Relaxed surfaces of Al8Te3P6 (P3m1)

Miller indices refer to the conventional cell with roughly a = 11.9 Å, c = 6.5 Å. A slab's termination, or an adsorbate's site, needn't be the most stable one. Unless it was free, the lattice is the bulk crystal's, which may come from another functional.

A (10-10) slab (32 Al, 24 P and 12 Te atoms), relaxed in r2SCAN with the first 40 atoms held:
68
Lattice="6.5562 0 0 0 11.7664 0 0 0 33.524" pbc="T T F"
Al 5.582 0 11.568
Al 5.692 3.814 11.613
Al 5.692 7.953 11.613
P 3.186 0 11.666
P 3.3 3.882 11.652
P 3.3 7.884 11.652
Al 2.448 0 13.972
Te 6.434 0 13.969
Al 2.704 3.846 13.984
Al 2.704 7.921 13.984
Te 0.016 3.691 14.073
Te 0.016 8.076 14.073
P 3.335 1.832 15.146
P 3.3 5.883 15.118
P 3.335 9.935 15.146
Al 5.692 5.883 15.197
Al 4.849 0 16.204
Al 2.448 1.933 17.32
Te 6.434 1.936 17.322
Al 2.448 9.833 17.32
Te 6.434 9.831 17.322
Al 2.38 5.883 17.363
P 6.514 5.883 17.403
P 3.335 0 18.319
P 3.186 3.93 18.473
Al 5.582 4.015 18.522
P 3.186 7.837 18.473
Al 5.582 7.751 18.522
Te 0.016 0 20.466
Al 2.704 0 20.644
Al 2.38 3.945 20.719
P 6.514 3.98 20.7
Al 2.38 7.821 20.719
P 6.514 7.787 20.7
P 3.3 2.001 21.842
Al 5.692 2.069 21.803
Al 5.582 5.883 21.758
Al 5.692 9.697 21.803
P 3.3 9.766 21.842
P 3.186 5.883 21.856
Te 6.446 3.891 6.666
Te 6.446 7.875 6.666
P 6.436 0 7.04
Al 2.042 0 7.718
Al 2.174 4.005 7.697
Al 2.174 7.761 7.697
Al 5.729 1.892 8.191
Al 5.729 9.874 8.191
P 3.247 1.958 8.31
P 3.406 5.883 8.273
P 3.247 9.809 8.31
Te 6.519 5.883 10.243
P 6.515 1.928 10.47
Al 2.625 5.883 10.506
P 6.515 9.839 10.47
Al 2.384 1.945 10.563
Al 2.384 9.821 10.563
Al 2.426 5.883 24.112
Te 6.454 5.883 24.146
Al 2.851 2.028 24.226
Al 2.851 9.738 24.226
Te 0.099 2.249 24.323
Te 0.099 9.517 24.323
Al 5.541 0 24.762
P 3.376 0 25.342
P 3.061 4.068 25.475
P 3.061 7.699 25.475
Al 4.435 5.883 25.698

A (11-20) slab (32 Al, 24 P and 12 Te atoms), relaxed in r2SCAN:
68
Lattice="6.5562 0 0 0 20.3801 0 0 0 24.5284" pbc="T T F"
Te 6.512 1.418 6.614
Te 0.001 8.179 6.994
P 3.236 5.581 7.295
P 6.527 14.711 7.28
P 3.229 12.396 7.37
P 3.499 19.38 7.536
Al 2.099 0.771 7.771
Al 5.408 5.983 7.847
Al 5.442 12.819 7.908
Al 2.169 14.382 7.914
Al 2.381 7.574 7.976
Al 5.106 0.373 8.574
Te 0.035 18.209 8.902
Te 6.539 4.181 9.25
Al 5.697 15.798 9.221
P 3.334 2.103 9.25
Al 2.715 4.379 9.306
P 3.264 9.144 9.393
Al 5.642 9.226 9.357
Al 2.437 11.426 9.356
P 6.548 11.375 9.405
P 3.278 15.86 9.362
Al 2.608 18.215 9.363
Te 6.489 1.028 11.092
Al 2.572 0.993 11.227
P 6.554 14.706 11.214
P 3.275 5.608 11.276
Al 2.435 14.706 11.293
P 3.46 19.214 11.297
Al 5.657 5.523 11.396
Al 2.652 7.93 11.41
P 3.237 12.448 11.356
Al 5.646 12.502 11.352
Te 6.531 7.989 11.461
Al 5.657 15.713 13.133
Al 2.652 18.12 13.119
Te 6.531 18.179 13.067
P 3.237 2.258 13.173
Al 5.646 2.312 13.177
Al 2.435 4.516 13.235
P 3.46 9.024 13.232
P 6.554 4.516 13.315
Al 2.572 11.183 13.302
P 3.275 15.798 13.252
Te 6.489 11.218 13.437
P 6.548 1.185 15.123
P 3.264 19.334 15.135
Al 2.437 1.236 15.173
P 3.278 5.67 15.166
Al 2.608 8.025 15.165
Al 2.715 14.569 15.222
Al 5.642 19.416 15.172
Al 5.697 5.608 15.308
P 3.334 12.293 15.278
Te 6.539 14.371 15.278
Te 0.035 8.019 15.627
Al 5.106 10.563 15.954
Al 5.442 2.629 16.62
Al 2.169 4.192 16.614
Al 2.381 17.765 16.553
Al 5.408 16.173 16.681
Al 2.099 10.961 16.758
P 3.499 9.19 16.992
P 3.229 2.206 17.159
P 6.527 4.521 17.248
P 3.236 15.771 17.233
Te 0.001 18.369 17.535
Te 6.512 11.608 17.915

A (10-10) slab (32 Al, 24 P and 12 Te atoms), relaxed in r2SCAN with the first 34 atoms held:
68
Lattice="6.5562 0 0 0 11.7664 0 0 0 32.3377" pbc="T T F"
P 3.335 0 11.48
P 3.186 3.93 11.634
P 3.186 7.837 11.634
Al 5.582 4.015 11.683
Al 5.582 7.751 11.683
Te 0.016 0 13.627
Al 2.704 0 13.806
Al 2.38 3.945 13.881
P 6.514 3.98 13.861
Al 2.38 7.821 13.881
P 6.514 7.787 13.861
Al 5.582 5.883 14.919
P 3.3 2.001 15.004
Al 5.692 2.069 14.964
P 3.186 5.883 15.018
Al 5.692 9.697 14.964
P 3.3 9.766 15.004
Al 2.704 2.038 17.335
Al 2.448 5.883 17.323
Te 6.434 5.883 17.32
Al 2.704 9.729 17.335
Te 0.016 2.193 17.425
Te 0.016 9.574 17.425
P 3.3 0 18.469
Al 5.692 0 18.548
P 3.335 4.052 18.498
P 3.335 7.715 18.498
Al 4.849 5.883 19.555
Al 2.38 0 20.714
Te 6.434 3.947 20.673
Al 2.448 3.95 20.671
Al 2.448 7.816 20.671
Te 6.434 7.819 20.673
P 6.514 0 20.754
Te 6.182 0 6.52
Te 6.512 3.835 6.767
Te 6.512 7.931 6.767
Al 1.823 0 7.672
Al 2.278 3.843 7.699
Al 2.278 7.924 7.699
Al 5.798 5.883 8.219
P 3.221 1.765 8.295
P 3.325 5.883 8.348
P 3.221 10.002 8.295
Al 5.004 0 8.903
Te 6.385 1.949 10.369
Te 6.385 9.817 10.369
Al 2.414 1.903 10.545
P 6.495 5.883 10.516
Al 2.414 9.864 10.545
Al 2.354 5.883 10.582
P 3.343 5.883 21.623
P 3.19 1.951 21.772
P 3.19 9.816 21.772
Al 5.575 1.85 21.852
Al 5.575 9.916 21.852
Al 2.87 5.883 23.96
P 0.03 1.871 24.052
Al 2.505 1.938 24.054
Al 2.505 9.829 24.054
P 0.03 9.895 24.052
Al 5.409 3.804 24.54
Al 5.409 7.962 24.54
Al 5.353 0 24.701
Te 0.309 5.883 24.969
P 3.162 0 25.24
P 3.26 3.889 25.154
P 3.26 7.878 25.154

A (21-30) slab (48 Al, 36 P and 18 Te atoms), relaxed in r2SCAN with the first 36 atoms held:
102
Lattice="6.5562 0 0 0 31.1311 0 0 0 25.6391" pbc="T T F"
Al 4.849 0 10.806
Te 0.016 18.618 10.981
Al 2.704 18.559 11.151
Al 2.448 28.939 11.228
Te 6.434 28.936 11.229
Al 2.704 8.211 11.301
Te 0.016 8.328 11.436
Al 5.692 16.225 11.567
P 3.3 16.277 11.627
P 3.3 5.915 11.705
Al 5.582 26.579 11.682
P 3.186 26.675 11.664
Al 5.692 5.889 11.78
Al 2.448 1.461 12.493
Te 6.434 1.463 12.496
Al 2.448 11.849 12.548
Te 6.434 11.85 12.545
Al 2.38 22.263 12.513
P 6.514 22.302 12.505
P 3.335 30.439 12.805
P 3.3 20.058 12.937
Al 5.692 20.136 12.922
P 3.335 9.734 13.059
Al 2.38 5.18 13.827
Al 2.704 15.479 13.818
Al 2.38 25.925 13.781
P 6.514 25.899 13.751
P 6.514 5.167 13.865
Te 0.016 15.303 13.852
Al 5.582 23.754 14.128
P 3.186 2.971 14.236
P 3.186 23.722 14.221
Al 5.582 3.035 14.311
P 3.335 13.195 14.258
Al 4.849 11.118 14.658
Te 0.016 29.736 14.833
Te 0.023 17.731 6.649
Te 0.066 28.07 6.805
Te 0.005 7.62 6.975
P 3.254 5.13 7.818
P 3.238 15.53 7.756
Al 2.27 17.625 7.898
P 3.284 25.899 7.857
Al 2.32 27.966 8.036
Al 2.352 7.201 8.088
Al 5.449 16.022 8.135
Te 6.454 21.676 8.222
Al 5.422 5.671 8.282
Al 5.492 26.366 8.3
Te 6.103 0.728 8.391
P 6.475 11.295 8.424
P 3.407 19.298 9.024
P 3.307 9.043 9.098
Al 5.732 9.208 9.086
Al 2.222 21.274 9.111
Al 1.869 0.514 9.21
Al 2.044 11.071 9.226
P 3.255 29.787 9.18
P 0.005 14.845 9.841
Al 2.448 14.887 9.869
Al 2.425 25.204 9.939
Te 6.536 4.111 9.956
Al 2.719 4.323 10.008
P 6.544 25.191 10.025
Al 5.644 12.643 10.203
Al 5.676 22.99 10.336
P 3.237 2.017 10.359
P 3.23 12.672 10.377
P 3.24 22.979 10.395
Te 6.487 8.879 15.084
Al 2.499 8.974 15.138
Al 2.687 19.323 15.139
Al 2.739 29.696 15.053
Te 6.547 19.521 15.325
P 3.209 6.658 15.507
P 3.338 17.056 15.515
P 3.371 27.363 15.472
Al 5.792 27.29 15.575
Al 5.621 6.542 15.651
Al 5.742 17.026 15.697
Al 2.281 22.873 16.297
Al 5.37 0.272 16.361
Al 2.467 2.164 16.395
P 6.542 2.265 16.404
Al 2.556 12.515 16.4
P 3.572 10.426 16.539
Te 6.385 23.535 16.568
Te 6.548 12.184 16.781
P 3.193 31.088 16.874
P 2.95 20.743 17.008
Al 2.116 5.437 17.197
Al 2.189 15.82 17.206
Al 2.492 26.145 17.316
Al 5.468 14.371 17.504
Al 5.391 3.945 17.577
Al 4.423 22.35 17.65
P 6.481 5.936 17.759
P 0.017 16.39 17.765
Te 0.209 27.085 18.01
P 3.179 3.613 18.12
P 3.276 14.045 18.098
P 2.997 24.079 18.23

A (10-11) slab (32 Al, 24 P and 12 Te atoms), relaxed in r2SCAN with the first 23 atoms held:
68
Lattice="11.7664 0 0 -5.8832 12.1169 0 0 0 24.0518" pbc="T T F"
Al 5.883 11.193 10.101
Te 1.936 0.874 10.829
Te 9.831 0.874 10.829
P 5.883 0.985 10.852
Al 3.945 5.085 11.095
Al 7.821 5.085 11.095
P 5.883 6.477 11.158
P -2.001 6.527 11.261
P 2.001 6.527 11.261
Al 0 5.198 11.408
Al 0 10.802 11.355
Te 5.883 10.171 12.644
Te -2.193 10.334 12.703
Te 2.193 10.334 12.703
Al 5.883 2.262 12.911
Al 1.933 2.263 12.991
Al 9.833 2.263 12.991
P 3.93 3.632 12.989
P 7.837 3.632 12.989
P 0 3.583 13.197
Al 5.883 7.691 13.226
Al -2.069 7.788 13.294
Al 2.069 7.788 13.294
Te 5.883 6.738 6.761
Te -1.969 7.014 7.018
Te 1.969 7.014 7.018
P 3.941 0.148 7.392
P 7.825 0.148 7.392
P 5.883 12.11 7.791
Al -3.872 11.032 7.904
Al 3.872 11.032 7.904
Al 0 11.194 8.022
Al 5.883 4.798 8.258
Al -2.053 4.94 8.335
Al 2.053 4.94 8.335
P 3.947 3.786 9.072
P 7.82 3.786 9.072
Al 5.883 7.94 9.109
Te 0 3.583 9.196
Al 4.004 1.369 9.401
Al 7.763 1.369 9.401
Al -2.026 8.106 9.409
Al 2.026 8.106 9.409
P -4.024 9.341 9.429
P 4.024 9.341 9.429
P 0 9.373 9.488
P 3.967 7.221 14.544
P 7.8 7.221 14.544
P 5.883 0.719 14.786
Te 0 7.101 14.792
Al 5.883 11.746 14.91
P 1.901 1.007 14.978
P 9.865 1.007 14.978
Al -2.177 11.715 15.025
Al 2.177 11.715 15.025
Al 3.927 4.885 15.101
Al 7.839 4.885 15.101
Al 0 4.309 15.47
Al 5.883 2.587 16.042
Al -3.973 9.073 16.027
Al 3.973 9.073 16.027
Al 0 9.353 16.204
P 5.883 4.724 16.483
P 5.883 10.145 16.707
P -2.054 10.175 16.809
P 2.054 10.175 16.809
Te -2.129 4.393 16.878
Te 2.129 4.393 16.878
